Relaxed point defects in InCu3Te4 (I-42m)

Each is one defect in a periodic cell, named by the atoms that it adds and removes. Nearby atoms may have rearranged, and its site needn't be the most stable one. Unless it was free, the lattice is the bulk crystal's, which may come from another functional.

One In vacancy (Cu18In5Te24), relaxed in r2SCAN:
47
Lattice="3.0347 -9.104 -5.959 3.0347 9.104 -5.959 12.1387 24.2774 0" pbc="T T T"
Te 16.665 22.735 -10.416
Te 10.509 10.506 -10.327
Cu 6.11 2.994 -9.02
Cu 15.209 24.235 -9.006
Cu 9.1 6.07 -8.938
Cu 9.112 12.14 -8.936
Cu 12.178 15.214 -8.878
Cu 15.125 18.163 -8.87
Te 4.669 -4.648 -7.584
Te 4.672 1.394 -7.585
Te 7.437 4.661 -7.597
Te 10.742 7.469 -7.557
Te 7.471 10.739 -7.551
Te 10.727 19.58 -7.597
Te 13.55 22.886 -7.59
Te 10.751 13.53 -7.536
Te 4.574 7.569 -7.43
Te 13.625 16.722 -7.445
Cu 6.055 -0.006 -5.961
In 3.048 3.016 -5.951
Cu 6.053 6.106 -6.001
In 9.072 15.161 -5.966
Cu 12.16 18.179 -5.999
In 15.164 21.243 -5.965
Cu 12.157 24.277 -5.956
In 9.123 9.117 -5.939
Cu 6.01 12.099 -5.942
Cu 12.186 12.163 -5.908
Te 4.55 10.632 -4.494
Te 4.682 4.678 -4.36
Te 7.427 13.512 -4.358
Te 10.728 16.798 -4.369
Te 4.64 -1.392 -4.336
Te 7.49 7.462 -4.34
Te 10.775 10.744 -4.316
Te 13.519 19.626 -4.349
Te 10.748 22.881 -4.346
Te 13.542 25.673 -4.328
Cu 6.017 9.152 -3.063
Cu 2.992 6.105 -3.041
Cu 9.093 12.138 -2.982
Cu 9.112 18.213 -2.982
Cu 2.994 -0.051 -2.909
Cu 12.191 21.286 -2.917
Te 4.418 7.712 -1.621
Te 10.516 19.841 -1.586
In 6.081 12.149 -0.02
